Relaxed structures: amorphous Ta59Sr18Zr18Si5 oxide

A learned potential made each cell by melting and quenching, and DFT then relaxed it at 0 K.

A cell of the glass, with its volume free (O70SiSr6Ta20Zr6), relaxed in r2SCAN+rVV10:
103
Lattice="11.2235 0 0 0 11.2235 0 0 0 11.2235" pbc="T T T"
O 7.005 3.739 0.136
Ta 8.08 9.921 0.096
O 10.982 11.083 0.525
O 9.327 8.482 0.572
Sr 8.445 5.714 0.742
O 10.457 3.868 0.908
O 6.54 9.374 0.903
O 5.082 1.904 1.036
O 1.35 6.749 1.049
Ta 11.134 8.008 1.132
O 8.322 0.099 1.287
O 4.379 4.737 1.292
O 1.696 4.133 1.398
O 3.668 7.268 1.434
Ta 5.838 3.633 1.588
O 4.276 10.718 1.602
Ta 4.822 8.772 1.711
O 1.311 1.682 2.193
O 0.756 9.318 2.225
Ta 0.114 0.137 2.374
O 10.054 1.636 2.376
Zr 2.728 5.708 2.392
O 10.244 6.811 2.374
Ta 0.189 3.283 2.494
O 7.451 2.488 2.579
Ta 4.685 0.985 2.715
O 6.92 4.929 2.716
O 6.186 7.694 2.741
Zr 8.229 0.619 3.29
O 4.922 2.931 3.364
O 9.703 4.263 3.408
O 3.929 9.062 3.423
O 9.875 10.47 3.439
O 6.192 0.221 3.484
O 0.808 4.876 3.575
O 1.78 7.129 3.732
Ta 7.846 3.788 4
O 1.197 11.03 4.009
O 3.447 0.774 4.122
Ta 10.083 6.082 4.13
Zr 2.051 9.031 4.123
O 3.448 5.322 4.261
O 0.222 2.415 4.41
Ta 6.849 7.11 4.386
O 8.992 7.891 4.464
O 8.723 2.127 4.707
O 8.298 5.629 4.801
Ta 1.778 1.558 4.946
O 2.661 3.26 4.9
O 5.642 5.875 5.08
Ta 4.685 3.946 5.233
O 8.189 10.895 5.215
O 6.638 3.599 5.385
Ta 1.728 5.237 5.441
Ta 9.661 9.526 5.357
O 6.326 8.452 5.452
O 0.219 8.809 5.523
O 11.105 5.996 5.624
Sr 5.044 10.735 5.798
O 4.724 2.093 6.036
O 2.799 9.244 6.013
O 10.593 0.006 6.073
Ta 9.326 1.304 6.324
O 2.22 6.707 6.467
O 1.716 1.522 6.796
Sr 4.568 7.333 6.837
O 1.189 4.163 6.87
O 4.048 4.422 6.918
O 10.215 2.686 7.126
O 8.976 9.132 7.131
Ta 1.457 8.477 7.3
O 8.16 0.792 7.699
Ta 3.91 2.138 7.797
O 6.13 9.88 7.766
O 3.938 0.338 7.969
O 0.008 7.42 8.034
Ta 0.687 2.859 8.199
O 0.804 10.013 8.179
Ta 7.785 10.224 8.321
O 5.887 6.571 8.52
O 2.775 8.162 8.641
O 2.438 2.861 8.95
O 5.175 2.509 9.051
O 11.161 1.319 9.29
O 8.466 6.356 9.329
O 11.162 4.046 9.435
Zr 9.866 7.811 9.352
Si 6.959 6.998 9.605
O 7.558 8.586 9.604
O 9.586 9.946 9.668
Sr 4.802 4.783 9.841
Ta 0.548 10.84 9.917
O 7.329 11.171 10.035
O 2.521 5.8 10.204
Sr 4.696 0.115 10.321
O 2.228 11.152 10.384
Zr 2.668 7.787 10.639
O 0.73 8.764 10.669
O 10.62 6.53 10.83
Sr 9.011 2.083 11.05
Zr 0.79 5.011 10.951
O 4.232 8.936 11.006
O 6.441 6.586 11.054

A cell of the glass, with its volume free (O67Si2Sr6Ta18Zr6), relaxed in r2SCAN+rVV10:
99
Lattice="11.02 0 0 0 11.02 0 0 0 11.02" pbc="T T T"
O 7.874 3.271 0.009
O 9.954 5.103 0.042
O 4.404 9.929 0.343
Zr 6.413 9.96 0.258
Ta 5.358 5.628 0.65
Ta 2.317 1.95 0.661
Si 10.188 0.949 0.875
O 10.418 10.322 0.986
O 0.442 1.89 1.144
O 2.359 3.778 1.07
Ta 8.396 4.714 1.228
Sr 5.735 2.257 1.468
O 5.832 7.617 1.487
O 3.762 5.911 1.627
O 7.924 9.202 1.588
O 1.674 9.396 1.69
O 6.503 4.669 1.91
O 3.296 1.225 2.025
O 8.495 6.469 2.091
O 9.209 0.994 2.179
O 6.013 10.92 2.277
O 9.317 3.949 2.609
Sr 4.076 9 2.588
Ta 2.709 4.705 2.842
Ta 9.107 10.044 2.79
Ta 7.144 7.594 2.913
O 4.101 3.355 3.209
Si 1.222 9.971 3.165
O 1.2 0.541 3.401
O 1.518 6.166 3.37
O 10.761 9.459 3.581
O 1.576 3.304 3.699
Sr 10.132 6.041 3.787
O 6.103 2.072 3.949
O 8.718 8.321 3.858
Zr 2.863 1.711 4.019
Ta 6.227 0.248 4.149
O 6.266 9.045 4.055
Sr 10.267 2.249 4.225
O 6.398 6.456 4.21
O 8.214 10.952 4.177
O 2.19 9.216 4.25
O 3.715 5.441 4.4
O 4.267 10.923 4.469
Zr 5.189 3.957 5.037
Zr 2.377 6.975 5.111
O 4.113 8.015 5.2
O 7.226 3.865 5.621
O 3.773 2.56 5.735
O 10.037 4.403 5.697
O 2.159 0.629 5.777
O 0.268 6.717 5.829
Zr 6.103 7.802 5.817
Ta 3.247 9.965 6.049
Sr 9.856 8.793 6.146
O 6.46 0.622 6.17
O 8.151 6.522 6.181
O 10.255 0.151 6.596
O 1.209 3.343 6.6
Ta 8.375 4.797 6.728
O 2.409 5.728 6.661
O 2.145 8.641 6.753
O 7.52 9.097 6.75
O 4.972 9.571 6.834
O 4.995 4.705 6.851
Ta 0.575 5.129 6.924
Ta 2.46 2.034 7.244
Ta 6.624 10.512 7.595
O 5.818 7.218 7.706
O 3.231 0.132 7.88
O 9.979 5.016 8.099
O 9.166 2.388 8.225
Ta 10.278 0.719 8.313
O 0.954 1.543 8.411
O 3.443 3.096 8.398
O 7.269 4.956 8.371
Sr 3.268 7.171 8.452
O 8.156 0.127 8.579
O 6.306 2.361 8.681
Zr 5.231 4.044 8.719
O 1.055 5.951 8.747
O 8.965 7.202 8.967
Ta 7.013 6.879 9.168
O 5.457 10.605 9.199
O 10.828 10.081 9.28
Ta 7.879 1.973 9.639
Ta 10.415 6.236 9.684
O 5.082 6.183 9.772
O 2.484 9.08 9.788
Ta 3.604 10.772 9.809
O 6.916 8.605 9.879
O 9.689 1.271 10.407
O 3.807 1.548 10.468
O 1.784 0.236 10.701
O 0.19 7.673 10.708
Ta 0.843 9.466 10.772
O 7.089 0.756 10.941
O 4.996 3.967 10.856
O 7.259 5.972 10.878

A cell of the glass, with its volume free (O70Si2Sr6Ta20Zr5), relaxed in r2SCAN+rVV10:
103
Lattice="11.4899 0 0 0 11.4899 0 0 0 11.4899" pbc="T T T"
O 11.359 2.87 0.315
Sr 6.984 7.587 0.269
Ta 1.587 2.051 0.529
O 1.99 9.686 0.536
O 5.826 0.474 0.595
O 3.568 2.175 0.634
Ta 9.957 4.213 0.691
O 8.63 5.794 1.365
O 4.624 8.534 1.438
O 11.235 9.251 1.415
Sr 3.773 4.626 1.456
O 0.934 0.584 1.582
O 7.73 9.659 1.555
O 6.125 4.533 1.892
Ta 6.707 11.162 1.967
O 8.831 3.362 2.07
O 1.804 3.021 2.211
O 11.108 4.69 2.226
Ta 1.206 10.301 2.205
Sr 9.528 8.117 2.608
O 2.161 8.3 2.643
O 7.238 1.28 2.812
Ta 7.566 5.022 2.85
O 2.978 10.562 2.99
Ta 4.105 9.053 3.143
O 5.477 10.447 3.115
O 9.41 0.156 3.324
Ta 0.593 3.675 3.491
Ta 8.74 2.133 3.605
O 2.087 5.148 3.602
O 6.666 6.537 3.601
O 3.937 7.09 3.823
O 10.696 2.428 3.851
O 0.031 7.083 3.919
O 0.437 10.289 3.954
Ta 1.925 7.11 4.105
O 9.099 6.113 4.224
O 7.694 3.646 4.281
O 1.818 2.914 4.921
O 9.731 9.207 4.883
O 4.683 4.627 4.986
O 5.088 8.822 4.995
Ta 9.106 11.023 5.029
O 7.271 10.48 5.197
O 11.37 4.606 5.283
Zr 5.484 6.58 5.253
O 1.957 8.647 5.269
O 8.543 1.438 5.416
Ta 10.466 6.221 5.429
Ta 2.892 4.395 5.454
Ta 0.155 9.497 5.686
O 2.274 6.134 5.889
Si 6.314 9.408 5.884
O 7.102 7.966 6.09
O 10.593 11.246 6.187
O 11.266 7.745 6.399
Sr 6.65 2.874 6.511
O 6.894 5.497 6.531
Sr 11.367 2.248 6.645
O 4.627 1.55 6.67
O 9.483 5.948 7.13
O 2.979 3.829 7.218
O 4.697 6.796 7.22
O 1.056 10.068 7.237
O 5.862 9.938 7.313
O 1.908 1.194 7.536
Ta 7.871 6.809 7.473
Sr 2.306 7.964 7.625
Si 3.539 1.154 7.726
O 8.801 2.445 7.973
O 8.773 8.565 8.087
O 3.577 11.162 8.505
O 0.977 4.385 8.777
Zr 1.25 11.185 8.917
O 11.16 1.322 9.052
O 3.705 2.159 9.134
Ta 2.958 3.978 9.122
Ta 4.926 6.409 9.099
O 6.909 6.597 9.129
O 4.851 4.505 9.217
O 2.859 6.024 9.167
O 0.202 7.292 9.248
O 4.381 8.398 9.212
Ta 5.448 10.191 9.153
O 5.838 0.486 9.437
Ta 9.419 1.772 9.52
Ta 9.007 9.594 9.636
O 1.906 9.326 9.706
O 10.936 10.142 9.666
O 8.688 0.058 9.805
O 7.026 9.43 9.973
Ta 0.872 5.812 10.066
O 2.032 0.756 10.622
Zr 4.258 0.849 10.787
O 9.042 3.17 10.803
O 4.367 10.287 10.833
O 2.23 4.01 10.947
O 4.732 6.71 11.031
O 9.473 8.413 10.971
Zr 0.322 8.744 10.963
O 10.775 5.525 11.064
Zr 3.423 8.47 11.131
O 1.721 7.076 11.365

A cell of the glass, with its volume free (O66Si2Sr5Ta18Zr6), relaxed in r2SCAN+rVV10:
97
Lattice="11.1424 0 0 0 11.1424 0 0 0 11.1424" pbc="T T T"
O 10.544 10.317 0.027
Sr 1.529 0.472 0.132
O 8.405 0.608 0.058
O 2.98 3.198 0.749
O 7.578 4.804 0.737
Ta 9.233 5.828 0.749
O 3.933 0.436 0.766
Sr 3.601 7.997 0.87
Ta 4.581 2.156 1.149
O 6.087 7.237 1.137
O 10.585 2.024 1.194
O 8.147 9.333 1.405
Ta 9.328 10.735 1.4
O 5.18 4.176 1.509
O 10.44 7.294 1.519
O 1.863 9.538 1.521
O 6.437 1.852 1.812
O 10.726 4.811 1.789
O 1.921 5.95 1.985
Ta 6.32 5.657 2.052
Zr 3.295 4.474 2.492
Ta 10.507 3.103 2.636
O 8.27 6.192 2.56
O 1.83 0.759 2.746
O 4.439 6.191 2.802
O 8.876 0.906 2.928
Ta 0.347 6.597 2.86
O 10.685 10.426 2.88
O 3.948 2.338 3.043
O 1.453 3.445 3.091
Ta 1.48 9.964 3.255
O 8.853 3.636 3.435
Ta 7.076 1.26 3.503
O 6.102 10.818 3.58
O 1.008 8.097 3.725
Si 1.67 1.952 3.801
O 3.381 9.935 3.875
O 6.518 5.37 3.992
O 0.01 1.949 4.114
O 10.411 5.79 4.249
O 6.197 2.678 4.409
Ta 8.487 5.414 4.44
O 3.813 4.368 4.541
O 5.436 8.112 4.492
Zr 10.124 0.24 4.843
Zr 4.767 6.235 4.928
Ta 4.948 9.846 4.89
Ta 4.425 2.542 5.095
O 0.847 10.683 5.072
O 2.528 1.888 5.192
O 9.5 9.467 5.219
O 8.009 0.898 5.275
O 8.122 7.121 5.367
O 3.027 7.05 5.489
O 5.136 0.651 5.835
O 7.985 4.448 5.974
O 6.654 9.648 6.205
Ta 8.367 8.685 6.385
O 3.797 9.444 6.48
O 10.78 1.458 6.593
O 4.845 3.27 6.717
Si 2.988 8.047 6.745
O 5.616 5.795 6.791
Ta 6.93 0.471 6.937
Sr 1.947 0.22 7.115
O 1.496 8.515 7.219
Ta 6.593 4.156 7.361
O 8.565 10.735 7.452
O 7.106 2.271 7.553
O 10.573 4.555 7.705
O 9.329 7.779 7.747
Ta 10.719 2.69 7.989
O 3.579 7.219 7.992
O 5.996 0.041 8.551
O 7.929 4.779 8.584
O 0.036 10.297 8.715
Zr 9.536 5.987 8.764
O 1.112 2.489 8.957
O 5.501 4.38 9.005
Ta 4.776 6.14 9.015
Ta 0.804 8.561 8.989
O 9.441 1.895 9.086
O 3.165 0.191 9.259
O 0.233 6.811 9.432
O 6.128 7.247 9.504
Zr 9.355 10.955 9.47
O 8.106 9.487 9.602
Ta 4.792 0.111 10.038
O 2.187 8.826 10.053
Sr 7.625 2.885 10.435
O 3.619 5.988 10.444
O 5.372 1.925 10.485
Sr 1.444 4.665 10.49
O 9.973 4.761 10.488
O 8.675 7.02 10.558
O 5.323 9.59 10.821
Zr 7.065 8.512 10.901

A cell of the glass, with its volume free (O70SiSr6Ta20Zr6), relaxed in r2SCAN+rVV10:
103
Lattice="11.4289 0 0 0 11.4289 0 0 0 11.4289" pbc="T T T"
O 10.29 10.15 0.145
O 8.879 7.471 0.162
Ta 9.174 0.051 0.499
O 0.084 6.674 0.49
O 7.604 3.458 0.669
O 3.996 6.262 0.783
Ta 2.109 6.457 0.842
O 6.357 8.516 0.759
O 10.514 1.44 0.951
O 4.406 10.16 1.107
O 6.447 5.947 1.222
O 7.275 11.199 1.242
O 2.201 8.268 1.378
Ta 7.758 7.539 1.729
Sr 11.311 8.889 2.002
O 1.1 11.203 1.985
O 5.348 3.446 2.18
Ta 2.954 10.84 2.182
Ta 6.916 4.308 2.318
O 1.073 2.72 2.377
O 1.953 5.632 2.447
O 8.588 5.885 2.423
Sr 4.495 7.914 2.546
O 8.898 8.801 2.52
O 9.57 11.317 2.548
O 3.719 0.981 2.563
Ta 11.374 1.329 2.612
Sr 6.112 0.992 3.182
Sr 3.191 3.531 3.156
O 7.697 2.78 3.325
Sr 11.262 4.785 3.305
O 6.83 7.663 3.523
O 10.165 2.441 3.657
O 2.959 9.866 3.765
O 6.552 5.118 4.147
Ta 9.05 10.204 4.064
O 10.5 6.885 4.248
O 6.96 10.358 4.319
Si 8.869 2.979 4.457
Zr 8.647 6.461 4.544
O 10.823 9.736 4.48
O 0.547 0.969 4.648
O 9.17 4.542 4.555
O 2.945 1.865 4.942
O 4.733 8.528 4.983
O 1.607 4.169 5.149
O 4.114 4.707 5.229
O 9.208 0.144 5.309
O 8.591 8.609 5.279
Ta 6.568 8.772 5.312
O 2.219 7.498 5.475
O 5.703 1.963 5.71
Ta 2.911 9.287 5.751
Ta 1.177 2.345 5.881
O 8.398 2.478 5.894
Ta 5.741 5.387 5.924
O 7.01 6.861 6.059
O 10.938 3.418 6.217
O 3.927 11.012 6.177
Zr 10.971 11.154 6.235
Zr 2.556 5.653 6.282
O 1.255 9.93 6.287
Ta 4.03 1.407 6.402
Sr 11.008 7.925 6.396
O 9.295 5.867 6.795
O 4.548 6.588 6.901
O 0.636 5.824 7.115
O 0.315 1.233 7.194
O 6.411 9.171 7.194
Zr 7.099 2.202 7.327
O 2.564 2.387 7.31
O 6.681 4.464 7.255
Ta 10.668 4.608 7.583
O 3.445 8.869 7.566
O 9.905 10.059 7.608
O 7.528 0.368 7.79
O 4.987 1.761 8.162
O 2.993 4.885 8.16
Ta 8.031 6.075 8.343
Zr 8.078 9.98 8.4
O 8.406 7.855 8.501
Ta 4.891 8.08 8.453
O 9.045 3.864 8.552
O 0.388 3.675 8.881
O 6.209 6.619 8.874
O 10.272 6.148 9.142
Ta 2.158 3.858 9.419
O 6.878 2.747 9.458
O 5.601 9.482 9.657
O 4.039 7.254 9.859
Ta 5.028 2.25 9.984
O 3.098 2.32 10.075
O 7.927 5.427 10.215
O 7.874 10.457 10.414
O 8.985 1.466 10.498
Ta 8.531 3.254 10.455
O 4.931 4.128 10.49
O 1.964 5.033 10.836
Zr 5.466 5.965 10.81
O 5.382 0.71 10.964
Ta 9.99 6.08 10.963
O 10.038 4.238 11.304
Ta 6.108 10.304 11.36

A cell of the glass, with its volume free (O67Si2Sr6Ta18Zr6), relaxed in r2SCAN+rVV10:
99
Lattice="11.2113 0 0 0 11.2113 0 0 0 11.2113" pbc="T T T"
O 6.466 10.931 0.05
Ta 5.186 1.108 0.086
O 0.661 4.208 0.095
Zr 7.232 6.683 0.108
O 6.113 8.546 0.225
O 7.721 4.674 0.316
O 9.28 2.531 0.367
O 4.757 3.127 0.707
O 5.53 5.721 0.796
O 10.879 8.386 0.832
O 8.812 11.127 1.094
O 1.631 6.588 1.26
Ta 7.454 9.56 1.368
O 2.166 1.42 1.458
O 0.751 10.636 1.571
Ta 6.289 4.151 1.688
O 7.189 2.407 1.823
O 4.677 0.98 1.932
Ta 8.936 1.554 1.938
O 2.528 4.081 1.947
O 10.177 4.992 1.851
Ta 0.905 5.13 1.959
O 7.331 7.597 2.002
O 10.836 1.934 2.283
Ta 3.621 2.57 2.345
O 8.975 9.171 2.596
Ta 10.798 9.301 2.551
O 6.549 10.443 2.759
Ta 1.09 0.887 3.009
O 7.249 5.158 2.963
O 5.029 3.608 3.188
O 0.167 8.059 3.75
O 10.712 10.909 3.778
O 8.846 1.551 3.914
O 0.81 5.307 3.932
O 2.008 10.608 3.92
O 2.806 1.961 3.999
Ta 7.35 6.856 3.995
Sr 9.663 4.217 4.193
Si 6.196 10.037 4.303
O 4.607 9.785 4.374
O 2.813 7.71 4.574
O 7.074 8.726 4.592
O 0.457 1.85 4.698
O 8.991 6.547 4.716
Sr 5.441 2.355 5.211
Zr 1.063 6.902 5.205
Ta 2.899 9.486 5.155
O 6.48 0.047 5.345
O 7.554 3.623 5.262
O 6.25 6.335 5.35
Ta 9.981 0.871 5.357
Zr 1.898 1.717 6.19
O 1.168 8.953 6.207
O 9.668 2.481 6.279
O 8.905 10.784 6.265
O 2.937 0.001 6.432
O 0.194 0.326 6.796
O 3.582 2.695 6.891
O 11.06 6.456 6.89
O 3.865 8.986 6.897
Ta 7.982 3.378 7.016
O 2.317 6.543 6.99
Sr 8.574 7.191 7.097
Sr 4.806 6.771 7.191
Ta 7.206 11.014 7.228
O 6.059 3.389 7.356
O 6.714 9.125 7.521
O 1.024 2.812 7.579
O 5.304 0.358 7.745
O 7.82 1.533 7.801
O 8.453 4.957 7.752
Zr 0.346 9.789 7.842
Si 1.054 6.476 8.016
Ta 3.86 10.404 8.106
O 9.813 8.88 8.385
Ta 4.53 3.236 8.524
O 4.548 5.034 8.888
O 2.081 10.479 8.876
O 1.289 5.242 9.019
O 0.769 7.75 9.06
O 7.759 10.639 9.086
O 10.223 3.476 9.345
O 6.928 7.251 9.345
O 4.761 9.269 9.344
Ta 0.947 3.345 9.375
O 2.892 3.069 9.639
Ta 6.664 9.141 9.594
Sr 9.449 1.026 9.728
O 5.6 2.191 9.762
O 11.144 10.154 10.084
O 0.674 1.543 10.193
Ta 10.314 8.277 10.248
O 9.518 6.493 10.445
O 3.676 0.297 10.565
Zr 1.588 0.042 10.921
O 8.463 8.839 10.861
Sr 3.301 5.329 10.986
Zr 9.763 4.46 11.082
